Relaxed structures: P4/mmm BaNb4O6(001) on F-43m BeS(110)

6 cells of BaNb4O6(001) on 6 of BeS(110), with [100] along [1-1-1]; the film is strained by +0.8% and −5.0% in the plane and +1.7% along its normal. The learned potential PET-MAD placed the film on the substrate, for up to three pairs of terminations. DFT then relaxed up to 6 Å on each side of the interface, with the rest of the substrate held and the rest of the film rigid, and the same atoms of each slab alone.

The interface (12 Ba, 66 Be, 48 Nb, 72 O and 66 S atoms), relaxed in r2SCAN+rVV10:
264
Lattice="6.8798 4.8647 0 -6.8798 9.7294 0 0 0 50.4" pbc="T T F"
S -1.723 3.59 7.678
S 1.717 3.59 7.678
S -5.162 8.455 7.678
S -1.723 8.455 7.678
S 1.717 8.455 7.678
S -1.723 13.319 7.678
Be -0.002 4.526 8.17
Be 3.438 4.526 8.17
Be -3.442 9.39 8.17
Be -0.002 9.39 8.17
Be 3.438 9.39 8.17
Be -0.002 14.255 8.17
Be -1.718 2.434 9.429
Be 1.722 2.434 9.429
Be -5.158 7.299 9.429
Be -1.718 7.299 9.429
Be 1.722 7.299 9.429
Be -1.718 12.164 9.429
S 0.002 1.22 9.486
S -3.438 6.085 9.486
S 0.002 6.085 9.486
S 3.441 6.085 9.486
S -3.438 10.949 9.486
S 0.002 10.949 9.486
S -1.72 3.641 11.184
S 1.72 3.641 11.184
Be 0.001 4.861 11.215
Be 3.441 4.861 11.215
S -5.159 8.506 11.184
S -1.72 8.506 11.184
S 1.72 8.506 11.184
Be -3.439 9.726 11.215
Be 0.001 9.726 11.215
Be 3.441 9.726 11.215
S -1.72 13.371 11.184
Be 0.001 14.591 11.215
S 0 1.216 12.908
Be -1.72 2.432 12.908
Be 1.72 2.432 12.908
S -3.44 6.081 12.908
S 0 6.081 12.908
S 3.44 6.081 12.908
Be -5.16 7.297 12.908
Be -1.72 7.297 12.908
Be 1.72 7.297 12.908
S -3.44 10.946 12.908
S 0 10.946 12.908
Be -1.72 12.162 12.908
Be 0 0 14.628
S -1.72 3.648 14.628
S 1.72 3.649 14.628
S 5.16 3.649 14.628
Be -3.44 4.865 14.628
Be 0 4.865 14.628
Be 3.44 4.865 14.628
S -5.16 8.513 14.628
S -1.72 8.513 14.628
S 1.72 8.513 14.628
Be -3.44 9.729 14.628
Be 0 9.729 14.628
S 0 1.216 16.348
Be -1.72 2.432 16.348
Be 1.72 2.432 16.348
S -3.44 6.081 16.348
S 0 6.081 16.348
S 3.44 6.081 16.348
Be -5.16 7.297 16.348
Be -1.72 7.297 16.348
Be 1.72 7.297 16.348
S -3.44 10.946 16.348
S 0 10.946 16.348
Be -1.72 12.162 16.348
Be 0 0 18.068
S -1.72 3.648 18.068
S 1.72 3.649 18.068
S 5.16 3.648 18.068
Be -3.44 4.865 18.068
Be 0 4.865 18.068
Be 3.44 4.865 18.068
S -5.16 8.513 18.068
S -1.72 8.513 18.068
S 1.72 8.513 18.068
Be -3.44 9.729 18.068
Be 0 9.729 18.068
S 0 1.216 19.788
Be -1.72 2.432 19.788
Be 1.72 2.432 19.788
S -3.44 6.081 19.788
S 0 6.081 19.788
S 3.44 6.081 19.788
Be -5.16 7.297 19.788
Be -1.72 7.297 19.788
Be 1.72 7.297 19.788
S -3.44 10.946 19.788
S 0 10.946 19.788
Be -1.72 12.162 19.788
S -1.719 3.642 21.514
S 1.721 3.641 21.517
Be 0 4.854 21.486
Be 3.443 4.856 21.491
S -5.162 8.505 21.52
S -1.722 8.511 21.507
S 1.72 8.51 21.506
Be -3.442 9.722 21.489
Be -0.003 9.722 21.492
Be 3.441 9.72 21.489
S -1.718 13.371 21.521
Be 0 14.587 21.496
S -0.004 1.23 23.229
S -3.441 6.089 23.212
S -0.003 6.099 23.198
S 3.448 6.092 23.215
Be 1.721 7.305 23.243
S -3.44 10.956 23.215
S -0.011 10.952 23.229
Be -1.713 2.474 23.281
Be 1.719 2.453 23.277
Be -5.161 7.308 23.276
Be -1.729 7.327 23.26
Be -1.726 12.185 23.279
Be 3.438 4.498 24.459
Be 0.012 4.55 24.492
Be -3.434 9.361 24.457
Be -0.023 9.362 24.49
Be 3.46 9.39 24.498
Be -0.004 14.289 24.555
S 1.718 3.626 25.032
S -1.735 8.448 25.04
S -5.166 8.484 25.033
S 1.724 8.48 24.981
S -1.694 3.635 25.055
S -1.721 13.352 25.061
O 3.297 2.375 28.141
Ba 0.405 2.81 28.069
O 6.714 4.869 28.12
Ba 3.851 5.239 28.092
O 0.96 5.639 28.13
Ba -1.879 6.069 28.074
Ba -4.161 9.285 28.123
O 2.16 11.304 28.142
Ba -0.731 11.752 28.064
O 4.401 8.057 28.167
Ba 1.562 8.477 28.166
O -1.297 8.926 28.165
O 1.561 1.188 30.1
Nb 3.281 2.401 30.146
O 5.002 3.62 30.09
O 2.134 4.022 30.106
O -0.741 4.427 30.099
Nb 6.722 4.841 30.147
O 5.57 6.454 30.12
O 2.704 6.848 30.109
O -0.164 7.266 30.118
O -3.019 7.673 30.102
O 3.282 9.699 30.126
O 0.415 10.116 30.111
O -2.454 10.512 30.127
O 0.988 12.945 30.104
Nb 0.976 5.636 30.153
Nb 4.424 8.074 30.16
Nb -1.299 8.899 30.163
Nb 2.138 11.323 30.156
Nb 1.559 1.185 32.243
O 0.413 2.808 32.234
Nb 5.001 3.619 32.24
Nb 2.134 4.022 32.25
Nb -0.731 4.43 32.247
O 3.853 5.239 32.235
O -1.88 6.051 32.237
Nb 2.705 6.859 32.248
Nb -3.027 7.672 32.248
O 1.56 8.483 32.234
O -4.172 9.296 32.234
O -0.732 11.729 32.236
Nb 0.987 12.946 32.248
Nb 5.575 6.453 32.254
Nb -0.158 7.265 32.254
Nb 3.281 9.7 32.257
Nb 0.415 10.106 32.251
Nb -2.453 10.514 32.257
Nb 3.281 2.403 34.298
Nb 6.721 4.835 34.298
Nb 0.988 5.646 34.298
Nb 4.428 8.078 34.298
Nb -1.305 8.889 34.298
Nb 2.134 11.321 34.298
O 1.559 1.188 34.363
O 4.999 3.621 34.363
O 2.134 4.023 34.379
O -0.734 4.431 34.363
O 5.574 6.456 34.379
O 2.706 6.864 34.363
O -0.16 7.266 34.379
O -3.027 7.675 34.363
O 3.28 9.699 34.379
O 0.413 10.107 34.363
O -2.453 10.509 34.379
O 0.987 12.942 34.379
O 3.281 2.402 36.409
Ba 0.415 2.808 36.41
O 6.721 4.834 36.409
Ba 3.855 5.241 36.41
O 0.988 5.645 36.409
Ba -1.878 6.051 36.41
O 4.427 8.078 36.409
Ba 1.562 8.484 36.41
O -1.306 8.888 36.409
Ba -4.171 9.295 36.41
O 2.134 11.321 36.409
Ba -0.732 11.727 36.41
O 1.561 1.185 38.435
O 5.001 3.617 38.435
O 2.131 4.022 38.432
O -0.732 4.428 38.435
O 5.57 6.454 38.432
O 2.707 6.86 38.435
O -0.163 7.265 38.432
O -3.026 7.671 38.435
O 3.277 9.697 38.432
O 0.414 10.103 38.435
O -2.456 10.508 38.432
O 0.984 12.941 38.432
Nb 3.281 2.403 38.489
Nb 6.721 4.835 38.489
Nb 0.988 5.646 38.489
Nb 4.428 8.078 38.489
Nb -1.305 8.889 38.489
Nb 2.135 11.322 38.489
O 0.413 2.806 40.471
O 3.853 5.238 40.471
O -1.88 6.049 40.471
O 1.56 8.481 40.471
O -4.173 9.292 40.471
O -0.734 11.725 40.471
Nb 1.558 1.184 40.613
Nb 4.997 3.617 40.613
Nb 2.136 4.019 40.592
Nb -0.736 4.427 40.613
Nb 5.576 6.451 40.592
Nb 2.704 6.86 40.613
Nb -0.157 7.262 40.592
Nb -3.029 7.67 40.613
Nb 3.283 9.694 40.592
Nb 0.411 10.103 40.613
Nb -2.45 10.505 40.592
Nb 0.99 12.937 40.592
Nb 3.285 2.41 42.564
Nb 6.725 4.842 42.564
Nb 0.992 5.653 42.564
Nb 4.432 8.085 42.564
Nb -1.301 8.896 42.564
Nb 2.139 11.329 42.564
O 1.556 1.187 42.658
O 4.996 3.619 42.658
O 2.129 4.022 42.71
O -0.737 4.43 42.658
O 5.568 6.455 42.71
O 2.703 6.862 42.658
O -0.165 7.266 42.71
O -3.03 7.673 42.658
O 3.275 9.698 42.71
O 0.41 10.105 42.658
O -2.458 10.509 42.71
O 0.982 12.941 42.71

The strained slab of P4/mmm BaNb4O6(001) alone (12 Ba, 48 Nb and 72 O atoms), relaxed in r2SCAN+rVV10:
132
Lattice="6.8798 4.8647 0 -6.8798 9.7294 0 0 0 28" pbc="T T F"
O 3.28 2.395 6.702
O 6.72 4.828 6.702
O 0.987 5.639 6.702
O 4.427 8.071 6.702
O -1.306 8.882 6.702
O 2.133 11.315 6.702
Ba 0.417 2.806 6.807
Ba 3.857 5.239 6.807
Ba -1.876 6.05 6.807
Ba 1.563 8.482 6.807
Ba -4.17 9.292 6.807
Ba -0.73 11.725 6.807
O 1.561 1.183 8.701
O 5.001 3.615 8.702
O 2.135 4.021 8.706
O -0.732 4.426 8.701
O 5.575 6.453 8.706
O 2.707 6.859 8.701
O -0.159 7.264 8.706
O -3.026 7.669 8.701
O 3.281 9.696 8.706
O 0.414 10.101 8.701
O -2.452 10.507 8.706
O 0.988 12.939 8.706
Nb 3.281 2.399 8.773
Nb 6.721 4.832 8.773
Nb 0.988 5.642 8.773
Nb 4.428 8.075 8.773
Nb -1.306 8.885 8.773
Nb 2.134 11.318 8.773
Nb 1.56 1.181 10.848
O 0.415 2.804 10.832
Nb 4.999 3.614 10.848
Nb 2.132 4.024 10.848
Nb -0.734 4.424 10.848
O 3.855 5.236 10.832
O -1.878 6.047 10.832
Nb 5.572 6.457 10.848
Nb 2.706 6.857 10.848
Nb -0.161 7.268 10.848
Nb -3.027 7.668 10.848
O 1.562 8.479 10.832
O -4.171 9.29 10.833
Nb 3.279 9.699 10.848
Nb 0.412 10.1 10.848
Nb -2.454 10.51 10.848
O -0.731 11.723 10.833
Nb 0.986 12.943 10.848
Nb 3.282 2.399 12.893
Nb 6.722 4.831 12.893
Nb 0.988 5.642 12.893
Nb 4.428 8.074 12.893
Nb -1.305 8.885 12.893
Nb 2.135 11.318 12.893
O 1.56 1.184 12.959
O 5 3.617 12.959
O 2.134 4.019 12.974
O -0.733 4.428 12.959
O 5.574 6.452 12.974
O 2.707 6.86 12.959
O -0.159 7.263 12.974
O -3.026 7.671 12.959
O 3.281 9.695 12.974
O 0.413 10.103 12.959
O -2.452 10.506 12.974
O 0.988 12.938 12.974
O 3.281 2.398 15.005
Ba 0.416 2.805 15.005
O 6.721 4.831 15.005
Ba 3.856 5.237 15.005
O 0.988 5.641 15.005
Ba -1.878 6.048 15.005
O 4.428 8.074 15.005
Ba 1.562 8.48 15.005
O -1.305 8.885 15.005
Ba -4.171 9.291 15.005
O 2.135 11.317 15.005
Ba -0.731 11.723 15.005
O 1.561 1.181 17.031
O 5.001 3.613 17.031
O 2.131 4.018 17.027
O -0.732 4.424 17.031
O 5.571 6.45 17.027
O 2.708 6.856 17.031
O -0.162 7.261 17.027
O -3.025 7.667 17.031
O 3.278 9.694 17.027
O 0.415 10.099 17.031
O -2.455 10.504 17.027
O 0.985 12.937 17.027
Nb 3.282 2.399 17.084
Nb 6.722 4.831 17.084
Nb 0.989 5.642 17.084
Nb 4.429 8.075 17.084
Nb -1.305 8.885 17.084
Nb 2.135 11.318 17.084
O 0.414 2.802 19.067
O 3.853 5.234 19.067
O -1.88 6.045 19.067
O 1.56 8.478 19.067
O -4.173 9.288 19.067
O -0.733 11.721 19.067
Nb 1.558 1.18 19.209
Nb 4.998 3.613 19.209
Nb 2.137 4.015 19.188
Nb -0.735 4.424 19.209
Nb 5.577 6.447 19.188
Nb 2.705 6.856 19.209
Nb -0.156 7.258 19.188
Nb -3.028 7.667 19.209
Nb 3.284 9.691 19.188
Nb 0.412 10.099 19.209
Nb -2.449 10.501 19.188
Nb 0.99 12.934 19.188
Nb 3.286 2.406 21.159
Nb 6.726 4.839 21.159
Nb 0.993 5.649 21.159
Nb 4.433 8.082 21.159
Nb -1.301 8.893 21.159
Nb 2.139 11.325 21.159
O 1.557 1.183 21.254
O 4.997 3.615 21.254
O 2.129 4.019 21.305
O -0.736 4.426 21.254
O 5.569 6.451 21.305
O 2.704 6.859 21.254
O -0.164 7.262 21.305
O -3.029 7.669 21.254
O 3.276 9.694 21.305
O 0.41 10.102 21.254
O -2.457 10.505 21.305
O 0.983 12.937 21.305

The interface (12 Ba, 66 Be, 48 Nb, 72 O and 66 S atoms), relaxed in r2SCAN+rVV10:
264
Lattice="6.8798 4.8647 0 -6.8798 9.7294 0 0 0 48" pbc="T T F"
S -1.723 3.59 6.714
S 1.717 3.59 6.714
S -5.162 8.455 6.714
S -1.723 8.455 6.714
S 1.717 8.455 6.714
S -1.723 13.319 6.714
Be -0.002 4.526 7.205
Be 3.438 4.526 7.205
Be -3.442 9.39 7.205
Be -0.002 9.39 7.205
Be 3.438 9.39 7.205
Be -0.002 14.255 7.205
S 0.002 1.22 8.522
Be -1.718 2.434 8.464
Be 1.722 2.434 8.464
S -3.438 6.085 8.522
S 0.002 6.085 8.522
S 3.441 6.085 8.522
Be -5.158 7.299 8.464
Be -1.718 7.299 8.464
Be 1.722 7.299 8.464
S -3.438 10.949 8.522
S 0.002 10.949 8.522
Be -1.718 12.164 8.464
S -1.72 3.641 10.22
S 1.72 3.641 10.22
S -5.159 8.506 10.22
S -1.72 8.506 10.22
S 1.72 8.506 10.22
S -1.72 13.371 10.22
Be 0.001 4.861 10.251
Be 3.441 4.861 10.251
Be -3.439 9.726 10.251
Be 0.001 9.726 10.251
Be 3.441 9.726 10.251
Be 0.001 14.591 10.251
S 0 1.216 11.944
Be -1.72 2.432 11.944
Be 1.72 2.432 11.944
S -3.44 6.081 11.944
S 0 6.081 11.944
S 3.44 6.081 11.944
Be -5.16 7.297 11.944
Be -1.72 7.297 11.944
Be 1.72 7.297 11.944
S -3.44 10.946 11.944
S 0 10.946 11.944
Be -1.72 12.162 11.944
Be 0 0 13.664
S -1.72 3.648 13.664
S 1.72 3.649 13.664
S 5.16 3.649 13.664
Be -3.44 4.865 13.664
Be 0 4.865 13.664
Be 3.44 4.865 13.664
S -5.16 8.513 13.664
S -1.72 8.513 13.664
S 1.72 8.513 13.664
Be -3.44 9.729 13.664
Be 0 9.729 13.664
S 0 1.216 15.384
Be -1.72 2.432 15.384
Be 1.72 2.432 15.384
S -3.44 6.081 15.384
S 0 6.081 15.384
S 3.44 6.081 15.384
Be -5.16 7.297 15.384
Be -1.72 7.297 15.384
Be 1.72 7.297 15.384
S -3.44 10.946 15.384
S 0 10.946 15.384
Be -1.72 12.162 15.384
Be 0 0 17.104
S -1.72 3.648 17.104
S 1.72 3.649 17.104
S 5.16 3.648 17.104
Be -3.44 4.865 17.104
Be 0 4.865 17.104
Be 3.44 4.865 17.104
S -5.16 8.513 17.104
S -1.72 8.513 17.104
S 1.72 8.513 17.104
Be -3.44 9.729 17.104
Be 0 9.729 17.104
S 0 1.216 18.823
Be -1.72 2.432 18.823
Be 1.72 2.432 18.823
S -3.44 6.081 18.823
S 0 6.081 18.823
S 3.44 6.081 18.823
Be -5.16 7.297 18.823
Be -1.72 7.297 18.823
Be 1.72 7.297 18.823
S -3.44 10.946 18.823
S 0 10.946 18.823
Be -1.72 12.162 18.823
S -1.728 3.653 20.536
S 1.718 3.651 20.542
S 5.16 3.654 20.531
Be -0.013 4.866 20.528
Be 3.436 4.874 20.521
S -1.731 8.495 20.543
Be -6.866 9.72 20.521
Be -3.441 9.716 20.523
Be -0.006 9.714 20.521
S -5.154 8.489 20.567
S 1.71 8.501 20.554
Be 3.424 9.736 20.573
S 0.005 1.247 22.23
S 3.437 6.124 22.231
S -3.438 10.972 22.245
S -0.01 10.958 22.246
Be -1.717 2.454 22.272
Be 1.74 2.452 22.288
S -0.033 6.076 22.264
Be -1.779 7.277 22.304
Be 1.678 7.305 22.323
Be 1.738 12.111 22.322
Be -1.716 12.183 22.27
S -3.455 6.019 22.351
Be 0 4.569 23.634
Be 3.486 4.616 23.566
Be -0.049 9.426 23.578
Be -3.447 9.497 23.645
Be -0.047 14.356 23.603
S -1.667 3.513 24.043
S 1.773 3.674 24.031
S -1.769 8.475 24.001
S -5.199 8.554 24.021
S -1.722 13.325 24.009
S 1.633 8.446 24.061
Be 3.436 9.57 24.078
O 0.184 0.763 26.578
O 4.161 6.014 26.64
O -3.776 10.085 26.636
Nb -1.041 2.368 26.686
O 3.618 3.169 26.674
O 0.685 3.592 26.732
Nb 2.407 4.735 26.707
Nb -3.128 5.724 26.656
O 1.316 6.402 26.65
O -1.478 6.831 26.7
O -4.388 7.228 26.686
Nb 0.375 8.142 26.686
Nb -5.513 8.865 26.705
O 1.985 9.328 26.747
O -0.905 9.688 26.656
Nb -2.046 11.33 26.717
O -0.347 12.508 26.703
O -2.136 4.011 26.756
Nb 0.186 0.757 28.689
Nb 3.631 3.185 28.741
Nb 4.204 6.025 28.694
Nb 1.334 6.441 28.74
Nb -0.925 9.676 28.735
Nb -3.816 10.077 28.688
Nb -0.37 12.512 28.745
O 1.91 1.963 28.796
Nb 0.762 3.588 28.758
Nb -2.093 3.991 28.805
O 5.352 4.403 28.792
O -0.376 5.216 28.835
Nb -1.524 6.832 28.759
Nb -4.378 7.253 28.774
O 3.064 7.642 28.84
O -2.651 8.467 28.794
Nb 1.897 9.248 28.787
O 0.788 10.9 28.835
Nb -0.958 2.367 30.82
Nb 2.49 4.809 30.825
Nb -3.224 5.639 30.832
Nb 0.196 8.054 30.827
Nb -5.524 8.875 30.809
Nb -2.093 11.297 30.817
O 0.196 0.754 30.852
O 3.636 3.187 30.893
O 0.773 3.587 30.912
O -2.101 3.994 30.94
O 4.21 6.014 30.878
O 1.343 6.428 30.893
O -1.516 6.849 30.915
O -4.388 7.248 30.915
O 1.921 9.276 30.923
O -0.953 9.675 30.89
O -3.815 10.087 30.869
O -0.376 12.52 30.898
Ba 1.922 1.976 32.928
O -0.945 2.38 32.927
Ba 5.362 4.408 32.928
O 2.494 4.813 32.927
Ba -0.371 5.219 32.928
O -3.239 5.623 32.927
Ba 3.069 7.651 32.928
O 0.201 8.056 32.927
Ba -2.665 8.462 32.928
O -5.532 8.867 32.927
Ba 0.775 10.895 32.928
O -2.092 11.299 32.927
O 0.2 0.758 34.958
Nb -0.945 2.381 35.041
O 3.639 3.191 34.958
O 0.775 3.597 34.974
O -2.094 4.002 34.958
Nb 2.494 4.813 35.041
Nb -3.239 5.624 35.041
O 4.214 6.03 34.974
O 1.346 6.434 34.958
O -1.519 6.84 34.974
O -4.387 7.245 34.958
Nb 0.201 8.056 35.041
Nb -5.532 8.867 35.041
O 1.921 9.273 34.974
O -0.947 9.677 34.958
O -3.812 10.084 34.974
Nb -2.092 11.3 35.041
O -0.372 12.516 34.974
Nb 0.202 0.756 37.09
O 1.918 1.975 37.114
Nb 3.642 3.188 37.09
Nb 0.773 3.599 37.088
Nb -2.091 3.999 37.09
O 5.358 4.407 37.114
O -0.376 5.218 37.114
Nb 4.213 6.031 37.088
Nb 1.349 6.432 37.09
Nb -1.52 6.842 37.088
Nb -4.384 7.242 37.09
O 3.064 7.65 37.114
O -2.669 8.461 37.114
Nb 1.92 9.274 37.088
Nb -0.944 9.675 37.09
Nb -3.813 10.085 37.088
O 0.771 10.894 37.114
Nb -0.373 12.517 37.088
O 0.198 0.758 39.242
Nb -0.945 2.383 39.162
O 3.638 3.191 39.242
O 0.773 3.597 39.235
O -2.095 4.002 39.242
Nb 2.495 4.816 39.162
Nb -3.238 5.627 39.162
O 4.213 6.029 39.235
O 1.345 6.434 39.242
O -1.521 6.84 39.235
O -4.388 7.245 39.242
Nb 0.202 8.059 39.162
Nb -5.532 8.87 39.162
O 1.919 9.273 39.235
O -0.948 9.677 39.242
O -3.814 10.083 39.235
Nb -2.092 11.302 39.162
O -0.374 12.516 39.235
Ba 1.925 1.98 41.16
O -0.953 2.379 41.238
Ba 5.365 4.412 41.16
O 2.486 4.812 41.238
Ba -0.368 5.223 41.16
O -3.247 5.623 41.238
Ba 3.072 7.655 41.16
O 0.193 8.055 41.238
Ba -2.662 8.466 41.16
O -5.54 8.866 41.238
Ba 0.778 10.898 41.16
O -2.1 11.298 41.238

The strained slab of P4/mmm BaNb4O6(001) alone (12 Ba, 48 Nb and 72 O atoms), relaxed in r2SCAN+rVV10:
132
Lattice="6.8798 4.8647 0 -6.8798 9.7294 0 0 0 28" pbc="T T F"
O -0.09 1.034 6.716
O 3.35 3.466 6.716
O -2.383 4.277 6.715
O 1.057 6.709 6.716
O -4.676 7.52 6.716
O -1.237 9.952 6.715
Nb -1.231 2.659 6.836
O 0.485 3.873 6.757
Nb 2.209 5.091 6.836
Nb -3.524 5.902 6.836
O 3.925 6.305 6.757
O -1.808 7.116 6.757
Nb -0.084 8.334 6.836
Nb -5.817 9.146 6.836
O 1.632 9.549 6.757
O -4.101 10.359 6.757
Nb -2.377 11.578 6.836
O -0.662 12.792 6.757
Nb -0.087 1.035 8.815
Nb 3.353 3.467 8.815
Nb 0.484 3.872 8.806
Nb -2.38 4.278 8.815
Nb 3.924 6.304 8.806
Nb 1.059 6.711 8.815
Nb -1.809 7.115 8.806
Nb -4.674 7.522 8.815
Nb 1.63 9.547 8.806
Nb -1.234 9.954 8.815
Nb -4.103 10.358 8.806
Nb -0.663 12.79 8.806
O 1.633 2.252 8.895
O 5.072 4.684 8.895
O -0.661 5.495 8.895
O 2.779 7.927 8.895
O -2.954 8.738 8.895
O 0.486 11.17 8.895
Nb -1.234 2.657 10.898
Nb 2.206 5.09 10.898
Nb -3.527 5.9 10.898
Nb -0.087 8.333 10.898
Nb -5.82 9.143 10.898
Nb -2.38 11.576 10.898
O -0.089 1.034 10.963
O 3.351 3.467 10.963
O 0.486 3.873 10.968
O -2.382 4.278 10.963
O 3.926 6.305 10.968
O 1.058 6.71 10.963
O -1.808 7.116 10.968
O -4.675 7.521 10.963
O 1.632 9.549 10.968
O -1.235 9.953 10.963
O -4.101 10.359 10.968
O -0.661 12.792 10.968
Ba 1.634 2.252 12.995
O -1.233 2.657 12.995
Ba 5.074 4.685 12.995
O 2.206 5.089 12.995
Ba -0.659 5.495 12.995
O -3.527 5.9 12.995
Ba 2.78 7.928 12.995
O -0.087 8.332 12.995
Ba -2.953 8.739 12.995
O -5.82 9.143 12.995
Ba 0.487 11.171 12.995
O -2.38 11.575 12.995
O -0.088 1.035 15.026
O 3.351 3.467 15.026
O 0.486 3.874 15.041
O -2.382 4.278 15.026
O 3.926 6.306 15.041
O 1.058 6.71 15.026
O -1.807 7.117 15.041
O -4.675 7.521 15.026
O 1.633 9.549 15.041
O -1.235 9.954 15.026
O -4.1 10.36 15.041
O -0.66 12.793 15.041
Nb -1.234 2.658 15.108
Nb 2.206 5.09 15.108
Nb -3.527 5.901 15.108
Nb -0.087 8.333 15.108
Nb -5.82 9.144 15.108
Nb -2.38 11.576 15.108
Nb -0.086 1.033 17.158
O 1.63 2.251 17.182
Nb 3.354 3.465 17.158
Nb 0.485 3.875 17.155
Nb -2.379 4.276 17.158
O 5.069 4.684 17.182
O -0.664 5.495 17.182
Nb 3.925 6.308 17.155
Nb 1.061 6.708 17.158
Nb -1.808 7.118 17.155
Nb -4.672 7.519 17.158
O 2.776 7.927 17.182
O -2.957 8.738 17.182
Nb 1.632 9.551 17.155
Nb -1.232 9.951 17.158
Nb -4.101 10.361 17.155
O 0.483 11.17 17.182
Nb -0.661 12.794 17.155
Nb -1.233 2.66 19.23
Nb 2.207 5.092 19.23
Nb -3.526 5.903 19.23
Nb -0.087 8.335 19.23
Nb -5.82 9.146 19.23
Nb -2.38 11.579 19.23
O -0.09 1.035 19.309
O 3.35 3.467 19.309
O 0.485 3.874 19.302
O -2.383 4.278 19.309
O 3.925 6.306 19.302
O 1.057 6.71 19.309
O -1.809 7.117 19.302
O -4.676 7.521 19.309
O 1.631 9.549 19.302
O -1.236 9.954 19.309
O -4.102 10.36 19.302
O -0.662 12.792 19.302
Ba 1.637 2.256 21.227
Ba 5.077 4.689 21.227
Ba -0.656 5.499 21.227
Ba 2.783 7.932 21.227
Ba -2.95 8.742 21.227
Ba 0.49 11.175 21.227
O -1.242 2.656 21.305
O 2.198 5.088 21.305
O -3.535 5.899 21.305
O -0.095 8.331 21.305
O -5.828 9.142 21.305
O -2.388 11.575 21.305
